Computed properties of CuAl4Sb4Te (Cm)

This crystal was modelled from HgGa4Sb4Te (R3m; itself a constructed crystal) by replacing Ga by Al, then replacing Hg by Cu.

Structure relaxed by PBEsol in the program VASP. Also run on that structure: the hybrid HSE06 (VASP). Relaxed separately: the machine-learned potential PET-OMAD-S.

Computing times, on virtual CPUs of a shared Intel Xeon server
Method | k-points | One run
PBEsol (VASP) | 9×9×2 | 3.7 min on 2 CPUs
r2SCAN (VASP) | 9×9×2 | 19 min on 2 CPUs
HSE06 (VASP) | 8×8×2 | 10 min on 16 CPUs
PET-OMAD-S | n/a | under 1 s on 1 CPU
One run is the wall time to compute the 10-atom cell from scratch, at fixed geometry with those k-points, plus any analysis of its bands, orbitals and charges, which differs between methods. HSE06 (VASP) takes its exact exchange from every second k-point along each axis.

The relaxed crystal lies within 0.1 Å of the higher symmetry R3m. In a test of crystals so near a higher symmetry, about one in twenty had stopped over 1 meV per atom short of its minimum. HSE06 tends to make a metal's bands too wide and its moments too large, so a GGA is often nearer to measurement. The density of states is a broadened average over interpolated bands, and can be 20% or more from the value at the Fermi level itself.

Monoclinic, Cm (No. 8), with a = 7.512 Å, b = 4.337 Å, c = 17.524 Å, β = 98.3°
Al 2a (0.198, 0, 0.5950), 2a (0.394, 0, 0.1823), 2a (0.602, 0, 0.8014), 2a (0.796, 0, 0.3885)
Sb 2a (0.043, 0, 0.1312), 2a (0.251, 0, 0.7490), 2a (0.445, 0, 0.3369), 2a (0.847, 0, 0.5427)
Te 2a (0.651, 0, 0.9532)
Cu 2a (0.994, 0, 0.9834)

At 0 K, PET-OMAD-S finds no imaginary vibration in a supercell of 40 atoms.

Property | Method and value
Formation energy (eV/atom) | PBEsol gives −0.075, PET-OMAD-S gives −0.077
Volume per atom (Å³) | PBEsol gives 28.24, PET-OMAD-S gives 28.19
Bulk modulus (GPa) | PET-OMAD-S gives 51
Density of states at E_F (states/eV per atom) | PBEsol gives 0.31, HSE06 gives 0.23

It has no band gap in PBEsol. It has none in HSE06 either.